Relaxed surfaces of Ca2Co3O8 (C2/m)

Miller indices refer to the conventional cell with roughly a = 10.8 Å, b = 5.7 Å, c = 4.9 Å, beta = 109.5°. A slab's termination, or an adsorbate's site, needn't be the most stable one. Unless it was free, the lattice is the bulk crystal's, which may come from another functional.

A (31-1) slab (8 Ca, 12 Co and 32 O atoms), relaxed in PBEsol:
52
Lattice="6.5958 0 0 -0.2375 7.541 0 0 0 25.7338" pbc="T T F"
O 6.493 1.218 7.613
O 3.82 1.885 7.558
O 0.111 3.811 8.004
Co 5.358 2.528 8.078
Ca 2.3 3.334 8.518
Ca 3.131 0.037 8.634
O 4.466 4.117 8.642
Co 5.91 5.205 8.782
O 0.88 6.39 8.893
O 5.012 6.758 9.014
Co 0.07 0.447 9.248
O 1.597 1.47 9.626
O 5.513 1.768 9.65
O 2.275 4.47 10.47
O 6.231 4.95 10.478
Co 1.19 5.898 10.76
O 2.558 7.122 10.887
O 0.126 7.458 11.096
Co 1.825 1.078 11.417
Ca 4.643 6.493 11.408
Ca 5.359 3.118 11.466
O 3.316 2.166 11.767
O 0.911 2.608 11.961
Co 2.341 3.784 12.136
O 1.268 5.212 12.434
O 3.926 4.675 12.527
O 2.015 0.682 13.205
O 4.673 0.145 13.299
Co 3.6 1.573 13.596
O 5.029 2.749 13.771
O 2.624 3.191 13.966
Ca 0.581 2.239 14.266
Co 4.116 4.279 14.315
Ca 1.06 6.405 14.324
O 5.577 5.441 14.636
O 3.145 5.776 14.845
Co 4.514 7 14.972
O 6.305 0.407 15.254
O 3.665 0.887 15.262
O 0.427 3.588 16.082
O 4.343 3.887 16.107
Co 5.87 4.91 16.484
O 0.691 6.139 16.718
O 4.824 6.508 16.839
Co 0.031 0.152 16.951
O 1.475 1.24 17.091
Ca 2.81 5.32 17.099
Ca 3.64 2.023 17.214
O 5.83 1.546 17.729
Co 0.583 2.829 17.655
O 6.044 4.139 18.119
O 2.121 3.472 18.174

A (110) slab (12 Ca, 18 Co and 48 O atoms), relaxed in PBEsol:
78
Lattice="6.5958 0 0 -2.0783 8.6401 0 0 0 28.9711" pbc="T T F"
O -0.727 3.734 7.696
O 1.532 8.054 7.696
O 1.95 3.453 7.937
O 4.208 7.773 7.937
Ca 3.479 1.696 8.118
Ca -0.858 6.016 8.118
Co 0.378 2.648 8.354
Co 2.637 6.968 8.354
O 5.59 1.5 8.891
O 1.253 5.82 8.891
O 1.415 1.154 8.991
O 3.674 5.474 8.991
Co 6.559 0.061 9.524
Co 2.222 4.381 9.524
O 3.169 2.886 10.096
O -1.169 7.206 10.096
O 0.788 3.402 10.197
O 3.047 7.722 10.197
Co 1.773 1.895 10.808
Co 4.031 6.216 10.808
Ca 5.265 2.769 10.879
Ca 0.928 7.089 10.879
O 0.218 0.956 11.104
O 2.476 5.276 11.104
O 2.908 0.629 11.474
O 5.167 4.949 11.474
O 1.869 2.41 12.525
O 4.127 6.73 12.525
O 4.552 2.094 12.897
O 0.215 6.414 12.897
Ca 6.043 0.266 13.11
Ca 1.706 4.586 13.11
Co 2.977 1.154 13.207
Co 5.235 5.474 13.207
O 1.575 0.149 13.862
O 3.834 4.469 13.862
O -0.349 4.031 14.002
O 1.91 8.351 14.002
Co 4.755 2.982 14.486
Co 0.418 7.302 14.486
O 3.263 1.932 14.969
O -1.074 6.252 14.969
O 5.676 1.494 15.109
O 1.339 5.814 15.109
Co 4.275 0.489 15.764
Co -0.062 4.809 15.764
Ca 1.208 1.377 15.861
Ca 3.467 5.697 15.861
O 4.958 3.869 16.074
O 0.621 8.189 16.074
O 1.046 3.553 16.446
O 3.304 7.873 16.446
O 4.343 1.014 17.497
O 0.006 5.334 17.497
O 0.438 0.687 17.867
O 2.697 5.007 17.867
Ca 4.245 3.194 18.092
Ca -0.092 7.514 18.092
Co 1.142 4.068 18.163
Co 3.4 8.388 18.163
O 2.126 2.561 18.774
O 4.385 6.882 18.774
O -0.254 3.077 18.875
O 2.004 7.397 18.875
Co 0.692 1.582 19.447
Co 2.951 5.902 19.447
O 5.836 0.489 19.98
O 1.499 4.809 19.98
O 1.661 0.143 20.08
O 3.92 4.463 20.08
Co 2.536 3.315 20.617
Co -1.801 7.635 20.617
Ca -0.565 4.267 20.854
Ca 1.694 8.587 20.854
O 0.965 2.51 21.034
O 3.223 6.83 21.034
O 3.641 2.229 21.276
O -0.696 6.549 21.275

A (111) slab (8 Ca, 12 Co and 32 O atoms), relaxed in PBEsol:
52
Lattice="6.093 0 0 1.2372 7.4426 0 0 0 27.5291" pbc="T T F"
O 1.42 5.734 7.864
O 1.232 2.995 8.364
O 5.079 4.378 8.477
O 1.486 0.531 8.678
Ca 3.503 2.832 8.733
Co 7.2 7.24 8.696
Co 6.728 4.577 9.039
O 5.251 1.39 9.096
Ca 3.89 6.155 9.359
Co 0.804 1.898 9.748
O 6.131 6.26 9.742
O 2.335 4.664 9.895
O 2.48 2.143 10.649
O 6.439 3.514 10.622
O 0.468 0.94 11.356
Co 2.075 3.824 11.487
O 3.858 6.829 11.524
Ca 6.203 6.837 11.911
O 3.735 4.246 12.063
Co 2.11 1.063 12.166
O 1.699 5.317 12.449
Ca 5.363 2.727 12.51
O 3.786 1.178 12.906
O 1.594 2.695 12.876
Co 3.377 5.772 12.97
O 1.77 0.063 13.724
O 5.111 6.093 13.802
Co 3.504 0.383 14.557
O 3.094 4.978 14.621
O 5.286 3.461 14.651
Ca 1.518 3.429 15.016
O 5.182 0.839 15.078
Co 4.771 5.093 15.361
O 3.146 1.91 15.463
Ca 1.915 6.762 15.616
Co 4.806 2.332 16.04
O 4.261 6.77 16.003
O 6.413 5.216 16.171
O 0.442 2.642 16.904
O 4.4 4.013 16.877
O 4.546 1.492 17.632
Co 6.077 4.258 17.779
O 1.987 7.339 17.785
Ca 2.99 0.001 18.168
O 1.63 4.766 18.431
Co 6.246 1.579 18.488
Ca 3.378 3.324 18.794
O 5.395 5.625 18.849
Co 7.011 6.358 18.831
O 1.801 1.778 19.05
O 5.649 3.161 19.163
O 5.461 0.422 19.663

A (113) slab (16 Ca, 24 Co and 64 O atoms), relaxed in PBEsol:
104
Lattice="6.093 0 0 0.4818 16.6503 0 0 0 26.0935" pbc="T T F"
O 6.118 14.196 7.585
O 6.206 6.031 7.863
O 4.919 3.582 7.951
O 3.994 6.962 7.97
Ca 5.137 16.189 7.979
Co 4.598 5.319 8.144
O 1.317 16.335 8.098
O 2.236 12.879 8.152
Co 1.63 14.633 8.165
Co 5.569 7.608 8.541
Ca 4.565 12.848 8.453
O 5.242 9.41 8.582
O 3.468 14.959 8.704
O 2.494 2.564 8.99
Ca 1.268 4.535 9.136
O 1.148 8.205 9.178
Co 0.628 10.006 9.408
O 4.657 1.137 9.485
Co 4.122 2.949 9.486
O 3.531 4.766 9.488
O 2.266 10.676 9.516
O 6.26 11.777 9.59
Ca 0.912 1.202 9.819
Co 1.846 12.428 9.864
O 1.525 14.298 10.101
O 5.802 3.303 10.237
O 5.155 7.372 10.276
Ca 3.865 9.44 10.52
O 3.604 12.973 10.5
Co 3.282 14.882 10.577
O 4.986 15.505 10.849
O 1.194 5.938 10.936
O 2.979 16.647 10.875
Co 0.71 7.74 10.97
O 6.26 9.496 11.034
Co 4.167 0.618 11.224
O 3.802 2.51 11.335
Ca 3.525 6.085 11.308
O 2.384 8.121 11.604
O 1.65 12.215 11.719
O 5.897 1.208 11.909
Co 5.516 3.102 12.022
Ca 0.43 14.295 12.051
O 5.132 4.856 12.322
O 3.845 10.822 12.335
Co 3.311 12.609 12.346
O 2.851 14.404 12.32
O 1.08 3.721 12.392
Co 0.706 5.471 12.667
Ca 6.162 10.977 12.74
O 0.349 7.361 12.773
O 4.983 13 13.033
O 3.893 0.448 13.058
O 2.434 6.086 13.318
Ca 2.714 2.47 13.352
Co 2.077 7.976 13.424
Co 5.564 0.839 13.745
O 1.702 9.727 13.699
O 5.03 2.625 13.756
O 3.743 8.592 13.77
O 6.506 15.694 13.771
Ca 2.834 15.803 14.04
Co 3.36 10.346 14.069
O 2.979 12.24 14.183
O 1.133 1.232 14.373
O 0.398 5.326 14.487
Ca 5.351 7.363 14.783
O 5.073 10.938 14.756
Co 4.709 12.829 14.867
O 2.616 3.952 15.057
Co 2.073 5.708 15.122
O 1.588 7.51 15.155
O 6.378 13.451 15.216
O 4.371 14.593 15.242
Co 6.075 15.216 15.514
O 5.272 0.474 15.591
Ca 5.011 4.008 15.572
O 3.721 6.076 15.815
O 3.074 10.144 15.855
O 1.739 15.8 15.99
Co 0.936 1.019 16.227
Ca 1.871 12.246 16.272
O 2.616 1.671 16.501
O 0.516 2.772 16.576
O 5.345 8.681 16.603
Co 4.753 10.499 16.605
O 4.219 12.311 16.606
Co 2.154 3.442 16.683
O 1.635 5.243 16.914
Ca 1.515 8.913 16.956
O 6.382 10.884 17.101
O 5.889 15.139 17.387
O 3.633 4.037 17.509
Ca 4.311 0.6 17.638
Co 3.307 5.839 17.55
O 0.547 0.569 17.939
Co 4.277 8.129 17.947
Co 1.634 15.465 17.926
O 1.947 13.763 17.992
O 4.882 6.486 18.121
O 3.956 9.866 18.14
Ca 4.22 13.909 18.112
O 2.67 7.417 18.229
O 3.24 15.902 18.507

A (331) slab (16 Ca, 24 Co and 64 O atoms), relaxed in PBEsol:
104
Lattice="6.093 0 0 -1.6259 15.6517 0 0 0 27.992" pbc="T T F"
O 2.757 12.128 7.557
Ca -0.941 12.034 7.899
O 0.683 10.394 7.964
O 0.622 13.647 8.094
Co 2.238 10.754 8.559
Co 2.214 13.516 8.746
O 2.256 1.441 9.047
O 4.236 7.901 9.073
Ca 0.466 7.84 9.25
O 4.042 10.707 9.289
O 2.151 6.181 9.38
O 3.972 13.442 9.374
Co 3.733 0.965 9.72
O 2.115 9.302 9.696
Ca -0.543 15.106 9.652
O 5.493 1.014 9.864
Co 3.71 6.452 9.987
O 1.813 14.872 9.956
O 1.994 12.088 10.064
Co 3.801 9.202 10.367
Ca 1.888 3.479 10.451
O 5.706 3.556 10.461
O -0.576 6.358 10.695
Co 3.762 12.054 10.706
O 3.588 4.944 11.039
O -0.579 9.006 10.999
O 3.58 2.1 11.104
O -0.637 12.209 11.346
Co 5.325 2.076 11.427
Ca 0.953 10.572 11.358
O 3.489 7.782 11.505
O 3.359 10.503 11.613
Co 5.287 4.807 11.726
O -0.466 14.768 11.93
O 0.993 1.967 12.155
Co 5.24 7.626 12.209
O 3.492 13.074 12.175
Ca 1.851 14.604 12.248
O 0.913 4.622 12.364
O 5.098 0.566 12.522
O 5.063 3.307 12.825
Ca 2.44 6.173 12.751
Co -0.939 13.218 12.843
O 0.82 7.776 12.902
O 4.809 6.037 13.022
Co 0.689 0.395 13.199
O 0.935 10.341 13.544
Co 0.696 3.255 13.6
O 4.901 8.581 13.708
O 0.795 13.164 13.729
Ca 3.333 10.208 13.846
O 2.368 0.194 13.932
Ca 3.92 1.815 14.144
O -1.208 11.829 14.06
O 2.352 3.442 14.282
O -1.261 14.51 14.262
O 0.225 1.682 14.447
Co 0.464 8.768 14.39
Co 0.471 11.627 14.792
O 2.444 5.986 14.968
O 0.34 4.247 15.088
Co 0.473 14.456 15.149
Ca 4.813 5.85 15.239
O 2.19 8.716 15.165
O 2.155 11.456 15.469
O 0.246 7.401 15.626
Ca 3.777 13.07 15.744
Co 2.013 4.397 15.781
O 0.166 10.056 15.836
O 2.135 14.6 15.816
O 0.001 12.906 16.061
Co 1.966 7.215 16.264
O 3.895 1.52 16.377
O 3.764 4.241 16.485
Ca 0.207 1.451 16.633
Co 1.928 9.947 16.564
O 0.171 15.465 16.645
O 3.673 9.922 16.89
O 1.739 3.017 16.992
O 3.665 7.079 16.952
O 1.736 5.664 17.295
Co 1.865 15.62 17.285
Ca -0.728 8.544 17.54
O 1.547 8.467 17.529
Co 3.452 2.821 17.624
O 3.634 15.587 17.927
Co 3.543 5.571 18.003
O 3.814 12.803 18.036
O 1.76 11.008 18.128
O 5.138 2.721 18.294
Co 3.52 11.058 18.273
Ca 0.078 12.569 18.339
O 5.102 5.842 18.61
O 1.656 14.233 18.617
O 3.212 1.317 18.702
Ca 0.695 4.182 18.74
O 3.017 4.121 18.917
O -1.096 10.583 18.946
Co 3.414 14.159 19.245
Co 5.016 1.27 19.432
O -1.087 14.029 19.897
O 0.477 1.631 20.026
Ca 0.475 15.641 20.092
O 2.871 15.548 20.434

A (22-1) slab (20 Ca, 30 Co and 80 O atoms), relaxed in PBEsol:
130
Lattice="9.8638 0 0 -0.6347 12.2265 0 0 0 25.7632" pbc="T T F"
O 1.597 3.546 7.537
O 1.28 9.66 7.537
O 8.542 1.455 7.628
O 8.225 7.568 7.628
Ca 1.739 5.803 7.679
Ca 1.422 11.916 7.679
O 6.404 0.007 7.772
O 6.086 6.12 7.772
Co 7.874 6.054 8.214
Co 7.557 12.168 8.214
O 3.654 4.943 8.33
O 3.337 11.057 8.33
O 4.873 2.942 8.418
Co 3.053 3.172 8.423
Co 5.459 4.61 8.445
O 4.556 9.055 8.418
Co 2.736 9.285 8.423
Co 5.142 10.724 8.446
Ca 9.479 3.249 8.72
O 7.335 4.275 8.689
O -0.229 5.62 8.69
Ca 9.162 9.363 8.72
O 7.017 10.389 8.689
O -0.547 11.733 8.69
O 2.809 1.415 8.756
O 2.491 7.529 8.756
Ca 5.902 1.364 9.683
Ca 5.584 7.477 9.683
O 2.626 3.287 10.13
O 5.513 5.086 10.12
O 2.308 9.4 10.13
O 5.196 11.199 10.12
O 8.032 0.289 10.213
O 0.522 1.746 10.167
O 7.715 6.403 10.213
O 0.204 7.86 10.167
Co 9.845 0.032 10.532
Co 2.345 1.582 10.548
Co 9.527 6.145 10.532
Co 2.028 7.695 10.548
Co 7.208 4.621 10.634
Co 6.891 10.734 10.634
O 9.005 4.395 10.825
O 8.687 10.508 10.825
O 1.477 5.926 11.001
O 1.16 12.039 11.001
O 4.092 1.241 11.09
O 6.813 2.9 11.12
O 3.774 7.354 11.09
O 6.496 9.014 11.12
Ca 3.565 5.013 11.199
Ca 3.248 11.126 11.199
Ca 0.029 2.837 12.192
Ca -0.288 8.95 12.192
O 9.709 0.481 12.299
O 6.713 4.883 12.342
O 9.392 6.594 12.299
O 6.396 10.996 12.342
O 2.113 1.869 12.428
O 1.796 7.982 12.428
O 4.507 3.4 12.553
O 4.189 9.513 12.553
Co 6.322 3.198 12.838
Co 6.005 9.311 12.838
Co 1.546 0.111 12.925
Co 3.934 1.655 12.882
Co 1.229 6.224 12.925
Co 3.617 7.768 12.882
O 3.044 6.022 13.211
O 2.727 12.136 13.211
O 5.755 1.44 13.335
O 5.438 7.554 13.335
O 0.838 4.54 13.422
O 0.521 10.653 13.422
O 8.023 2.829 13.464
O 7.706 8.942 13.464
Ca 7.84 0.472 13.572
Ca 7.522 6.586 13.572
O 1.056 0.409 14.643
Ca 3.986 4.41 14.564
O 0.738 6.522 14.643
Ca 3.669 10.523 14.564
O 3.777 2.068 14.673
O 3.459 8.182 14.673
O 6.074 3.497 14.762
O 5.757 9.61 14.762
O 8.41 5.028 14.938
O 8.093 11.141 14.938
Co 0.343 4.802 15.129
Co 0.026 10.915 15.129
Co 5.524 1.727 15.215
Co 7.888 3.278 15.231
Co 5.206 7.841 15.215
Co 7.57 9.391 15.231
O 9.7 3.02 15.55
O 9.383 9.133 15.55
O 5.243 0.023 15.633
O 7.347 1.563 15.597
O 2.038 4.337 15.643
O 4.925 6.136 15.633
O 7.029 7.676 15.597
O 1.721 10.45 15.643
Ca 1.967 1.945 16.08
Ca 1.649 8.059 16.08
Ca 8.253 0.06 17.044
O 5.06 1.894 17.007
Ca 7.936 6.173 17.044
O 4.743 8.007 17.007
O 7.781 3.803 17.073
O 0.217 5.147 17.074
O 7.463 9.916 17.073
O -0.101 11.261 17.074
Co 4.815 0.138 17.34
O 2.995 0.367 17.345
Co 2.092 4.812 17.318
Co 4.498 6.251 17.34
O 2.678 6.481 17.345
Co 1.775 10.926 17.318
O 3.897 4.479 17.434
O 3.58 10.593 17.434
Co 9.541 3.368 17.549
Co 9.224 9.481 17.549
O 1.465 3.303 17.991
O 1.147 9.416 17.991
O 9.19 1.854 18.135
Ca 5.812 3.62 18.084
O 8.873 7.968 18.135
Ca 5.495 9.733 18.084
O 5.954 5.876 18.226
O 5.636 11.99 18.226

A (201) slab (16 Ca, 24 Co and 64 O atoms), relaxed in PBEsol:
104
Lattice="8.8866 0 0 3.7705 10.8288 0 0 0 26.8277" pbc="T T F"
O 2.057 0.822 7.735
O 4.817 9.119 7.847
O 3.176 4.305 7.856
O 3.597 5.563 7.863
Co 4.417 10.756 8.008
O 7.308 3.574 8.17
O 9.013 8.974 8.207
Ca 6.978 9.746 8.628
O 5.91 1.015 8.685
Ca 5.306 4.276 8.703
O 7.755 6.391 8.68
O 8.132 0.191 9.047
Co 7.564 1.999 9.041
Co 8.486 4.651 9.089
Co 9.365 7.381 9.058
Co 10.257 10.026 9.058
O 9.957 5.674 9.226
Ca 2.405 2.414 9.313
Ca 4.132 7.541 9.322
O 10.891 8.35 9.392
O 9.107 2.944 9.477
O 3.585 0.497 10.176
O 4.466 2.912 10.216
O 5.436 5.86 10.211
O 6.248 8.281 10.169
Co 5.247 1.255 10.462
Co 7.088 6.655 10.458
O 6.918 2.014 10.722
O 7.885 5.011 10.722
O 8.717 7.449 10.714
O 9.84 10.458 10.781
O 5.22 10.366 11.415
O 3.315 4.937 11.483
Ca 8.225 0.215 11.591
O 2.239 2.294 11.644
Ca 10.069 5.639 11.585
O 4.078 7.709 11.643
Co 2.914 0.496 11.904
Co 3.877 3.28 11.95
Co 4.773 5.914 11.945
Co 5.736 8.699 11.906
O 4.56 1.484 12.202
O 6.41 6.91 12.197
Ca 9.355 8.928 12.35
Ca 7.476 3.484 12.356
O 5.337 4.256 12.449
O 7.211 9.649 12.369
O 10.647 7.142 13.145
O 8.774 1.698 13.171
O 9.605 4.114 13.153
O 11.477 9.558 13.177
Co 1.552 2.495 13.41
Co 3.416 7.935 13.413
O 2.378 0.872 13.645
O 3.208 3.289 13.678
O 4.25 6.317 13.67
O 5.081 8.732 13.651
O 8.518 6.174 14.374
O 6.645 0.781 14.454
Ca 4.5 1.502 14.473
Ca 6.379 6.946 14.467
O 7.445 3.521 14.626
O 9.295 8.947 14.621
Co 8.119 1.731 14.917
Co 9.082 4.516 14.878
Co 9.978 7.15 14.873
Co 10.941 9.934 14.919
O 9.777 2.721 15.18
Ca 3.786 4.791 15.238
O 11.616 8.137 15.179
Ca 5.63 10.215 15.232
O 10.54 5.493 15.34
O 8.635 0.064 15.407
O 7.785 10.801 16.041
O 5.138 2.981 16.108
O 5.97 5.419 16.101
O 6.937 8.417 16.101
Co 6.767 3.775 16.365
Co 8.608 9.175 16.361
O 8.419 4.57 16.612
O 9.389 7.518 16.607
O 10.27 9.933 16.647
O 7.607 2.149 16.654
O 4.748 7.486 17.345
O 2.965 2.08 17.429
Ca 9.723 2.889 17.501
Ca 11.45 8.017 17.51
O 3.898 4.756 17.597
Co 5.369 5.78 17.734
Co 3.598 0.404 17.764
Co 4.49 3.049 17.764
Co 6.291 8.431 17.782
O 5.723 10.239 17.776
O 6.1 4.039 18.143
Ca 8.549 6.154 18.12
O 7.946 9.416 18.138
Ca 6.877 0.685 18.195
O 4.842 1.457 18.616
O 6.547 6.856 18.654
Co 4.322 10.503 18.815
O 9.038 1.311 18.976
O 10.258 4.868 18.96
O 10.678 6.126 18.967
O 11.798 9.608 19.088

A (33-1) slab (16 Ca, 24 Co and 64 O atoms), relaxed in PBEsol:
104
Lattice="6.093 0 0 -0.8704 14.0498 0 0 0 28.826" pbc="T T F"
O 1.607 7.032 7.714
O 3.009 4.914 8.137
Co 3.147 6.757 8.288
O 3.693 8.476 8.487
Ca -0.121 8.231 8.627
O 5.34 0.294 8.674
Ca 3.092 0.586 8.724
O 4.92 6.17 8.845
O 0.033 3.626 8.905
Co 4.478 4.303 8.883
O 4.052 2.529 9.017
O 0.233 11.331 9.15
Co 5.781 1.87 9.29
O 1.427 1.569 9.704
O 1.517 9.265 9.816
Co 1.72 11.099 9.889
Ca 1.626 4.75 10.063
Ca 4.644 12.582 10.149
O 2.246 12.856 10.068
O 2.843 6.883 10.285
Co 3.199 8.706 10.283
O 3.487 10.564 10.411
O 4.02 4.621 10.538
O 4.911 8.147 10.699
Co 4.579 6.338 10.784
O 5.616 1.729 11.029
O 0.175 5.941 11.355
Co 1.208 1.416 11.537
O 0.076 13.627 11.476
O 1.641 3.214 11.782
Ca 0.367 9.186 11.937
O 1.427 11.242 11.889
Co 1.763 13.062 11.934
Ca 3.952 2.908 11.969
O 2.951 0.86 12.109
O 2.723 8.911 12.06
O 3.465 12.487 12.292
Co 3.179 10.665 12.381
O 4.287 6.173 12.553
O 4.855 10.355 13.004
Co -0.162 5.799 13.142
O 5.604 3.974 13.154
O 0.897 1.507 13.422
O 0.324 7.561 13.466
Ca 5.03 13.516 13.541
Co 1.205 3.367 13.576
Ca 2.638 7.257 13.596
O 1.3 13.231 13.706
O 1.556 5.206 13.776
Co 2.629 0.931 14.044
O 2.886 2.769 14.028
O 2.847 10.485 14.154
O 4.289 0.605 14.67
O 4.25 8.322 14.795
Co 4.507 10.159 14.78
O 5.58 5.885 15.048
O 4.965 11.91 15.118
Ca 4.498 3.833 15.228
Co -0.161 7.724 15.248
Ca 1.236 11.625 15.283
O 0.719 3.53 15.357
O 0.146 9.584 15.401
Co 1.205 5.291 15.681
O 1.532 7.117 15.669
O 2.282 0.735 15.82
O 2.85 4.917 16.271
Co 3.957 0.426 16.443
O 2.801 12.654 16.531
O 4.185 10.231 16.715
O 4.413 2.179 16.764
Ca 0.676 1.904 16.887
Ca 3.184 8.183 16.855
Co 4.503 12.078 16.889
O 4.839 13.899 16.934
O 5.496 7.876 17.042
Co -0.164 9.675 17.287
O 0.097 11.513 17.348
O 0.868 5.149 17.469
O 1.52 9.362 17.794
Co 2.557 4.753 18.04
O 2.225 2.943 18.125
O 3.117 6.47 18.286
O 3.649 0.527 18.413
Co 3.937 2.385 18.541
O 4.293 4.208 18.539
Ca 1.622 12.558 18.675
Ca 5.511 6.341 18.761
O 4.019 12.285 18.755
Co 4.545 14.041 18.934
O 5.619 1.825 19.008
O -0.383 9.521 19.12
Co 1.356 9.221 19.534
O -0.06 13.809 19.674
O 3.084 8.562 19.805
Co 2.659 6.787 19.941
O 1.011 7.464 19.919
O 2.216 4.921 19.979
Ca 4.044 10.504 20.099
O 1.797 10.797 20.15
Ca 1.164 2.86 20.197
O 3.443 2.615 20.337
Co 3.99 4.333 20.536
O 4.127 6.177 20.687
O 5.53 4.059 21.11

A (71-1) slab (16 Ca, 24 Co and 64 O atoms), relaxed in PBEsol:
104
Lattice="7.5447 0 0 1.4145 12.6718 0 0 0 28.1411" pbc="T T F"
Ca 7.782 11.348 7.793
O 6.977 0.731 7.933
O 4.4 1.032 7.867
O 3.335 12.222 8.488
Co 5.708 1.879 8.725
O 5.099 3.508 8.885
O 6.05 11.44 9.009
Co 0.802 0.948 9.084
O 1.412 10.116 9.146
Co 3.552 0.207 9.266
O 4.13 9.886 9.263
O 7.305 2.349 9.571
O 2.351 1.576 9.683
O 6.583 8.731 9.939
Co 2.894 11.003 9.893
O 4.78 1.153 10.258
Ca 3.382 3.461 10.327
O 1.392 7.693 10.267
Ca 3.458 8.171 10.323
Co 5.579 10.275 10.328
O 1.889 12.497 10.39
Ca 6.588 4.257 10.467
Co 8.228 9.338 10.635
O 4.782 6.519 10.692
O 4.425 11.749 10.743
O 7.209 6.225 11.127
O 2.291 10.019 11.325
O 7.159 10.704 11.261
O 2.294 5.233 11.422
Co 6.1 7.565 11.458
Ca 6.233 0.219 11.712
O 5.071 9.167 11.747
Co 1.207 6.787 11.813
O 4.84 4.32 11.9
Ca 2.168 0.788 11.993
Co 3.966 5.912 12.197
O 7.697 8.318 12.209
O 7.785 3.453 12.257
O 2.851 2.846 12.521
O 2.842 7.375 12.54
O 5.443 1.917 12.987
Co 1.699 4.228 12.985
O 5.356 6.842 12.961
O 0.364 0.997 13.255
Ca 3.356 9.469 13.29
Co 4.405 3.399 13.394
O 0.894 5.86 13.393
Ca 6.737 10.028 13.471
O 3.397 0.009 13.722
Co 7.095 2.607 13.699
O 3.354 4.926 13.74
O 7.391 12.139 13.919
O 5.961 3.966 14.249
O 0.996 3.425 14.446
O 2.454 11.179 14.428
Co 4.843 0.826 14.469
Ca 6.615 6.078 14.697
Co 7.532 0.035 14.774
O 4.913 10.245 14.775
O 4.029 2.437 14.913
Ca 2.451 6.637 14.878
O 6.495 1.516 15.181
O 7.996 9.263 15.207
Co 4.108 11.877 15.183
O 1.542 0.588 15.647
O 2.966 8.73 15.628
O 5.567 12.652 15.911
O 5.655 7.788 15.959
Co 1.841 10.193 15.971
Ca 2.224 2.645 16.175
O 8.512 11.785 16.268
O 8.281 6.938 16.421
Co 4.6 9.318 16.355
Ca 5.705 3.214 16.457
Co 7.252 8.54 16.71
O 3.514 10.872 16.746
O 3.517 6.086 16.844
O 6.194 5.401 16.907
O 6.143 9.88 17.041
O 1.383 4.356 17.425
Co 5.124 6.767 17.533
O 8.57 9.586 17.476
Ca 6.765 11.848 17.701
O 3.918 3.608 17.779
Co 7.773 5.83 17.84
Ca 2.35 7.934 17.845
Ca 2.425 12.644 17.841
O 7.157 2.28 17.91
O 4.415 8.412 17.901
O 6.769 7.374 18.229
Co 2.913 5.102 18.275
O 2.042 1.857 18.485
O 4.632 1.084 18.598
Co 0.84 3.226 18.902
O 1.678 6.219 18.905
O 4.396 5.989 19.022
Co 3.591 2.484 19.084
O 7.302 4.665 19.159
O 8.253 12.597 19.283
Co 6.229 1.553 19.443
O 2.473 3.884 19.68
O 4.96 2.701 20.235
O 7.538 2.401 20.301
Ca 5.57 4.756 20.374

A (71-1) slab (16 Ca, 24 Co and 64 O atoms), relaxed in PBEsol:
104
Lattice="7.5447 0 0 1.4145 12.6718 0 0 0 28.1411" pbc="T T F"
Ca 7.804 11.346 7.815
O 6.966 0.759 7.945
O 4.374 1.017 7.856
O 3.333 12.217 8.479
Co 5.665 1.828 8.76
O 5.11 3.46 8.91
O 6.059 11.442 9.005
Co 0.786 0.933 9.11
O 1.435 10.101 9.14
Co 3.533 0.203 9.252
O 4.153 9.875 9.269
O 2.334 1.571 9.715
O 7.223 2.218 9.771
O 6.595 8.73 9.945
Co 2.899 10.998 9.886
O 4.796 1.166 10.164
Ca 3.357 3.481 10.344
O 1.39 7.682 10.258
Ca 3.458 8.163 10.322
Co 5.587 10.274 10.329
O 1.895 12.457 10.397
Ca 6.593 4.233 10.488
Co 8.242 9.322 10.643
O 4.785 6.51 10.679
O 4.43 11.752 10.745
O 7.215 6.219 11.124
O 2.298 9.998 11.323
O 7.168 10.718 11.25
O 2.294 5.232 11.435
Co 6.108 7.559 11.455
Ca 6.252 0.246 11.696
O 5.08 9.165 11.746
Co 1.208 6.784 11.821
O 4.837 4.317 11.9
Ca 2.152 0.782 12.005
Co 3.975 5.905 12.205
O 7.702 8.315 12.214
O 7.788 3.467 12.273
O 2.848 2.845 12.525
O 2.844 7.375 12.537
O 5.437 1.918 12.983
Co 1.699 4.233 13
O 5.36 6.833 12.956
O 0.359 1.006 13.253
Ca 3.356 9.464 13.288
Co 4.404 3.398 13.4
O 0.894 5.861 13.404
Ca 6.741 10.034 13.456
O 3.405 0.004 13.706
Co 7.093 2.613 13.705
O 3.356 4.924 13.754
O 7.399 12.143 13.908
O 5.953 3.962 14.26
O 2.452 11.181 14.414
Co 4.845 0.821 14.463
O 0.988 3.429 14.462
Ca 6.611 6.071 14.713
Co 7.534 0.036 14.768
O 4.914 10.244 14.764
O 4.034 2.427 14.915
Ca 2.452 6.641 14.881
O 6.501 1.516 15.185
O 7.992 9.272 15.212
Co 4.109 11.872 15.168
O 1.545 0.589 15.643
O 2.963 8.73 15.631
O 5.564 12.638 15.895
O 5.65 7.79 15.954
Co 1.832 10.2 15.963
Ca 2.241 2.652 16.163
Co 4.599 9.321 16.348
O 8.515 11.788 16.268
O 8.272 6.94 16.422
Ca 5.685 3.187 16.472
Co 7.244 8.546 16.714
O 3.514 10.873 16.733
O 3.51 6.107 16.845
O 6.184 5.387 16.918
O 6.138 9.886 17.044
O 1.377 4.353 17.423
Co 5.11 6.783 17.525
O 8.567 9.595 17.489
Ca 6.759 11.872 17.68
O 3.912 3.648 17.771
Co 7.765 5.831 17.84
Ca 2.349 7.942 17.846
Ca 2.451 12.624 17.825
O 4.417 8.423 17.91
O 7.141 2.267 18.004
O 6.757 7.375 18.223
Co 2.908 5.107 18.282
O 4.714 1.215 18.397
O 2.059 1.862 18.453
Co 0.859 3.231 18.916
O 1.655 6.23 18.899
O 4.373 6.004 19.028
Co 3.607 2.5 19.058
O 7.293 4.663 19.163
O 8.242 12.645 19.258
Co 6.273 1.605 19.408
O 2.475 3.889 19.69
O 4.971 2.674 20.223
O 7.564 2.416 20.313
Ca 5.548 4.759 20.354
